Relaxed structures: Fm-3m RbCl(100) on I-42d CuGaSe2(110)

6 cells of RbCl(100) on 3 of CuGaSe2(110), with [001] along [1-11]; the film is strained by +3.7% and −1.9% in the plane and +0.1% along its normal. The learned potential PET-MAD placed the film on the substrate, for up to three pairs of terminations. DFT then relaxed up to 6 Å on each side of the interface, with the rest of the substrate held and the rest of the film rigid, and the same atoms of each slab alone.

The interface (36 Cl, 36 Cu, 36 Ga, 36 Rb and 72 Se atoms), relaxed in r2SCAN+rVV10:
216
Lattice="6.7912 0 0 0.2424 19.2926 0 0 0 56" pbc="T T F"
Se 3.39 2.473 7.066
Se 1.207 8.904 7.066
Se 5.816 15.335 7.066
Se 5.645 5.7 7.408
Se 3.462 12.131 7.408
Se 1.279 18.562 7.408
Ga 3.076 0.388 7.986
Cu 5.298 3.41 8.011
Ga 0.893 6.819 7.986
Cu 3.115 9.841 8.011
Ga 5.502 13.249 7.986
Cu 0.932 16.271 8.011
Cu 2.5 3.028 9.208
Cu 0.317 9.459 9.208
Cu 4.925 15.889 9.208
Ga 6.724 0.004 9.405
Se 0.097 2.422 9.42
Se 2.306 5.522 9.416
Ga 4.541 6.434 9.405
Se 4.706 8.853 9.42
Se 6.915 11.953 9.416
Ga 2.358 12.865 9.405
Se 2.523 15.284 9.42
Se 4.732 18.384 9.416
Se 3.437 2.401 11.351
Ga 5.724 3.226 11.376
Se 5.72 5.647 11.396
Cu 1.205 6.423 11.361
Se 1.254 8.832 11.351
Ga 3.541 9.657 11.376
Se 3.537 12.078 11.396
Cu 5.814 12.854 11.361
Se 5.863 15.263 11.351
Ga 1.358 16.087 11.376
Se 1.354 18.509 11.396
Cu 3.631 19.285 11.361
Se 2.343 5.639 13.339
Se 0.16 12.07 13.339
Se 4.769 18.501 13.339
Cu 0 0 13.354
Se 6.813 2.399 13.37
Ga 2.304 3.215 13.354
Cu 4.608 6.431 13.354
Se 4.63 8.83 13.37
Ga 0.121 9.646 13.354
Cu 2.425 12.862 13.354
Se 2.447 15.261 13.37
Ga 4.729 16.077 13.354
Ga 3.396 0 15.332
Se 3.435 2.424 15.348
Cu 5.7 3.215 15.332
Se 5.721 5.615 15.317
Ga 1.213 6.431 15.332
Se 1.252 8.855 15.348
Cu 3.517 9.646 15.332
Se 3.538 12.045 15.317
Ga 5.821 12.862 15.332
Se 5.86 15.286 15.348
Cu 1.334 16.077 15.332
Se 1.355 18.476 15.317
Ga 0 0 17.31
Se 0.039 2.424 17.295
Cu 2.304 3.215 17.31
Se 2.326 5.615 17.326
Ga 4.608 6.431 17.31
Se 4.647 8.855 17.295
Cu 0.121 9.646 17.31
Se 6.934 12.045 17.326
Ga 2.425 12.862 17.31
Se 2.465 15.286 17.295
Cu 4.729 16.077 17.31
Se 4.751 18.476 17.326
Cu 3.396 0 19.288
Se 3.417 2.399 19.273
Ga 5.7 3.215 19.288
Se 5.739 5.639 19.303
Cu 1.213 6.431 19.288
Se 1.234 8.83 19.273
Ga 3.517 9.646 19.288
Se 3.556 12.07 19.303
Cu 5.821 12.862 19.288
Se 5.842 15.261 19.273
Ga 1.334 16.077 19.288
Se 1.373 18.501 19.303
Cu 0 0 21.266
Se 6.813 2.399 21.281
Ga 2.304 3.215 21.266
Se 2.343 5.639 21.251
Cu 4.608 6.431 21.266
Se 4.63 8.83 21.281
Ga 0.121 9.646 21.266
Se 0.16 12.07 21.251
Cu 2.425 12.862 21.266
Se 2.447 15.261 21.281
Ga 4.729 16.077 21.266
Se 4.769 18.501 21.251
Ga 3.396 0 23.244
Cu 5.7 3.215 23.244
Se 5.721 5.615 23.229
Ga 1.213 6.431 23.244
Cu 3.517 9.646 23.244
Se 3.538 12.045 23.229
Ga 5.821 12.862 23.244
Cu 1.334 16.077 23.244
Se 1.355 18.476 23.229
Se 3.435 2.424 23.259
Se 1.252 8.855 23.259
Se 5.86 15.286 23.259
Ga 0.022 0.019 25.208
Se 6.807 2.437 25.194
Cu 2.288 3.22 25.226
Ga 4.631 6.458 25.216
Se 4.653 8.871 25.207
Se 0.158 12.009 25.218
Ga 2.431 12.848 25.222
Se 2.443 15.283 25.195
Cu 4.697 16.091 25.203
Se 4.766 18.494 25.247
Se 2.344 5.628 25.268
Cu 0.16 9.591 25.289
Se 5.84 15.19 27.104
Se 3.366 2.285 27.17
Ga 5.604 3.213 27.165
Se 5.812 5.628 27.177
Ga 3.515 9.625 27.231
Se 3.59 12.059 27.189
Cu 5.907 12.762 27.22
Ga 1.285 16.082 27.182
Se 1.415 18.509 27.186
Se 1.25 8.756 27.267
Cu 1.411 6.276 27.442
Cu 3.804 19.084 27.397
Ga 4.429 16.469 28.505
Cu 6.352 0.183 28.593
Ga 1.94 3.578 28.586
Cu 2.011 13.045 28.614
Cu 4.257 6.562 28.655
Ga 6.852 9.862 29.088
Se 6.688 2.471 29.182
Se 4.632 8.846 29.203
Se 2.416 15.332 29.168
Se 6.773 12.196 29.329
Se 4.705 18.521 29.53
Se 2.343 5.629 29.556
Cl 0.912 9.335 31.178
Rb 4.012 10.053 32.336
Rb 0.413 0.326 32.47
Rb 3.999 3.623 32.492
Rb 0.59 6.516 32.548
Rb 0.598 13.379 32.459
Rb 3.913 16.532 32.546
Cl 3.948 13.239 32.58
Cl 0.496 16.468 32.626
Cl 3.801 0.467 32.706
Cl 0.621 3.452 32.677
Cl 4.066 6.873 32.676
Cl 3.967 10.031 35.698
Cl 0.429 0.344 35.826
Rb 3.828 0.388 35.849
Rb 0.522 3.545 35.846
Cl 3.92 3.613 35.821
Cl 0.562 6.829 35.804
Rb 3.954 6.791 35.842
Cl 0.584 13.159 35.751
Rb 3.982 13.26 35.799
Rb 0.592 16.443 35.825
Cl 3.986 16.444 35.83
Rb 0.572 9.992 35.897
Rb 0.433 0.363 39.091
Cl 3.828 0.363 39.091
Cl 0.473 3.579 39.091
Rb 3.869 3.579 39.091
Rb 0.513 6.794 39.091
Cl 3.909 6.794 39.091
Cl 0.554 10.009 39.091
Rb 3.95 10.009 39.091
Rb 0.594 13.225 39.091
Cl 3.99 13.225 39.091
Cl 0.635 16.44 39.091
Rb 4.03 16.44 39.091
Cl 0.433 0.363 42.37
Rb 3.828 0.363 42.37
Rb 0.473 3.579 42.37
Cl 3.869 3.579 42.37
Cl 0.513 6.794 42.37
Rb 3.909 6.794 42.37
Rb 0.554 10.009 42.37
Cl 3.95 10.009 42.37
Cl 0.594 13.225 42.37
Rb 3.99 13.225 42.37
Rb 0.635 16.44 42.37
Cl 4.03 16.44 42.37
Rb 0.445 0.372 45.654
Cl 3.821 0.364 45.658
Cl 0.466 3.58 45.658
Rb 3.881 3.587 45.654
Rb 0.526 6.803 45.654
Cl 3.902 6.795 45.658
Cl 0.547 10.01 45.658
Rb 3.962 10.018 45.654
Rb 0.607 13.233 45.654
Cl 3.983 13.226 45.658
Cl 0.628 16.441 45.658
Rb 4.043 16.449 45.654
Cl 0.433 0.362 48.918
Rb 3.829 0.364 48.915
Rb 0.474 3.579 48.915
Cl 3.869 3.578 48.918
Cl 0.514 6.793 48.918
Rb 3.91 6.795 48.915
Rb 0.555 10.01 48.915
Cl 3.95 10.008 48.918
Cl 0.595 13.224 48.918
Rb 3.991 13.225 48.915
Rb 0.636 16.441 48.915
Cl 4.03 16.439 48.918

The strained slab of Fm-3m RbCl(100) alone (36 Cl and 36 Rb atoms), relaxed in r2SCAN+rVV10:
72
Lattice="6.7912 0 0 0.2424 19.2926 0 0 0 30.24" pbc="T T F"
Rb 0.425 0.376 6.945
Cl 3.813 0.375 6.936
Cl 0.463 3.593 6.937
Rb 3.863 3.589 6.944
Rb 0.51 6.81 6.936
Cl 3.9 6.807 6.935
Cl 0.545 10.025 6.944
Rb 3.942 10.024 6.946
Rb 0.586 13.24 6.943
Cl 3.983 13.238 6.936
Cl 0.622 16.453 6.936
Rb 4.021 16.453 6.942
Cl 0.425 0.37 10.185
Rb 3.827 0.369 10.192
Rb 0.477 3.584 10.192
Cl 3.863 3.583 10.187
Cl 0.508 6.801 10.183
Rb 3.908 6.798 10.19
Rb 0.558 10.014 10.199
Cl 3.947 10.016 10.188
Cl 0.592 13.232 10.187
Rb 4.003 13.231 10.192
Rb 0.633 16.445 10.191
Cl 4.027 16.446 10.186
Rb 0.424 0.362 13.477
Cl 3.82 0.362 13.477
Cl 0.465 3.578 13.477
Rb 3.861 3.578 13.477
Rb 0.505 6.793 13.477
Cl 3.901 6.793 13.477
Cl 0.546 10.009 13.477
Rb 3.941 10.009 13.477
Rb 0.586 13.224 13.477
Cl 3.982 13.224 13.477
Cl 0.626 16.439 13.477
Rb 4.022 16.439 13.477
Cl 0.424 0.362 16.757
Rb 3.82 0.362 16.757
Rb 0.465 3.578 16.757
Cl 3.861 3.578 16.757
Cl 0.505 6.793 16.757
Rb 3.901 6.793 16.757
Rb 0.546 10.009 16.757
Cl 3.941 10.009 16.757
Cl 0.586 13.224 16.757
Rb 3.982 13.224 16.757
Rb 0.626 16.439 16.757
Cl 4.022 16.439 16.757
Rb 0.437 0.371 20.041
Cl 3.813 0.363 20.045
Cl 0.458 3.579 20.045
Rb 3.873 3.586 20.041
Rb 0.518 6.802 20.041
Cl 3.894 6.794 20.045
Cl 0.539 10.01 20.045
Rb 3.954 10.017 20.041
Rb 0.599 13.233 20.041
Cl 3.975 13.225 20.045
Cl 0.62 16.441 20.045
Rb 4.035 16.448 20.041
Cl 0.425 0.362 23.305
Rb 3.821 0.363 23.302
Rb 0.466 3.579 23.302
Cl 3.861 3.577 23.305
Cl 0.505 6.792 23.305
Rb 3.902 6.794 23.302
Rb 0.547 10.009 23.302
Cl 3.942 10.008 23.305
Cl 0.586 13.223 23.305
Rb 3.983 13.225 23.302
Rb 0.628 16.44 23.302
Cl 4.022 16.439 23.305
